Relaxed structures: Al0.5Ga0.5As/GaAs0.75P0.25 on GaAs(001)

Each layer is strained to the substrate's lattice, and an alloy is one quasirandom cell.

A superlattice of the two layers (Al12As42Ga36P6), relaxed in r2SCAN:
96
Lattice="7.9917 0 0 0 7.9917 0 0 0 33.6293" pbc="T T T"
Ga 0.002 4.001 0.741
Ga 3.994 4.042 0.705
Ga 4.007 7.945 0.689
Al 7.983 7.985 0.728
As 2.008 4.003 2.14
As 5.984 4.001 2.138
As 2.007 7.982 2.117
As 5.986 7.985 2.135
Al 2.01 1.993 3.534
Al 5.982 1.997 3.545
Al 2 5.997 3.547
Ga 5.991 5.992 3.556
As 0.002 1.995 4.946
As 3.994 1.993 4.966
As 0.004 5.997 4.965
As 3.992 5.999 4.969
Al 0 0.003 6.377
Al 3.997 0 6.388
Al 0.001 3.993 6.368
Ga 3.997 3.997 6.379
As 1.996 0.002 7.793
As 5.996 0.001 7.793
As 1.995 3.993 7.791
As 5.998 3.994 7.791
Al 1.998 1.999 9.208
Ga 5.993 1.998 9.214
Ga 1.998 5.991 9.208
Ga 5.994 5.992 9.21
As 0.003 1.995 10.623
As 3.993 1.996 10.623
As 0.001 5.998 10.624
As 3.995 5.995 10.625
Al 0.002 0 12.042
Ga 3.996 0.001 12.044
Ga 3.999 3.996 12.035
Ga 7.989 3.997 12.03
As 1.996 3.993 13.448
As 1.994 0.003 13.47
As 5.998 0.003 13.455
As 5.996 3.993 13.453
Al 1.994 2.01 14.88
Al 5.997 1.998 14.874
Al 1.999 5.983 14.866
Ga 5.993 5.993 14.865
As 4 2.011 16.278
As 7.987 2.01 16.3
As 3.997 5.983 16.277
As 7.99 5.983 16.278
Ga 3.995 0 17.672
Ga 4.038 3.998 17.712
Ga 7.947 4.009 17.731
Ga 0.001 7.981 17.688
As 2.007 4.008 19.098
P 5.983 4.007 19.079
As 2.007 7.981 19.098
As 5.985 7.984 19.078
Ga 5.99 2.045 20.422
Ga 2 2 20.489
Ga 2.048 5.992 20.532
Ga 5.949 5.951 20.462
As 4.02 2.004 21.863
As 7.967 2.006 21.86
P 4.024 5.987 21.865
As 7.969 5.986 21.859
Ga 4.045 4.04 23.235
Ga 4.052 7.947 23.227
Ga 7.942 3.999 23.273
Ga 7.936 7.989 23.259
As 2.006 4.004 24.609
P 5.986 4.003 24.611
As 2.004 7.985 24.609
P 5.987 7.985 24.61
Ga 5.988 1.998 25.925
Ga 5.994 5.994 25.933
Ga 2.005 2.005 26.011
Ga 1.997 5.988 26.023
As 4.022 2.004 27.382
As 7.966 2.006 27.386
As 4.022 5.987 27.383
As 7.965 5.985 27.385
Ga 4.01 0.001 28.774
Ga 4.052 3.995 28.805
Ga 7.935 4.003 28.821
Ga 7.978 7.985 28.782
As 2.007 4.002 30.167
P 5.983 4.004 30.191
As 2.005 7.983 30.173
As 5.987 7.984 30.198
Ga 5.992 2.047 31.537
Ga 1.998 2.002 31.564
Ga 5.946 5.945 31.578
Ga 2.046 5.987 31.599
As 4.002 2.007 32.958
As 7.983 2.004 32.961
P 4.001 5.984 32.956
As 7.987 5.986 32.954
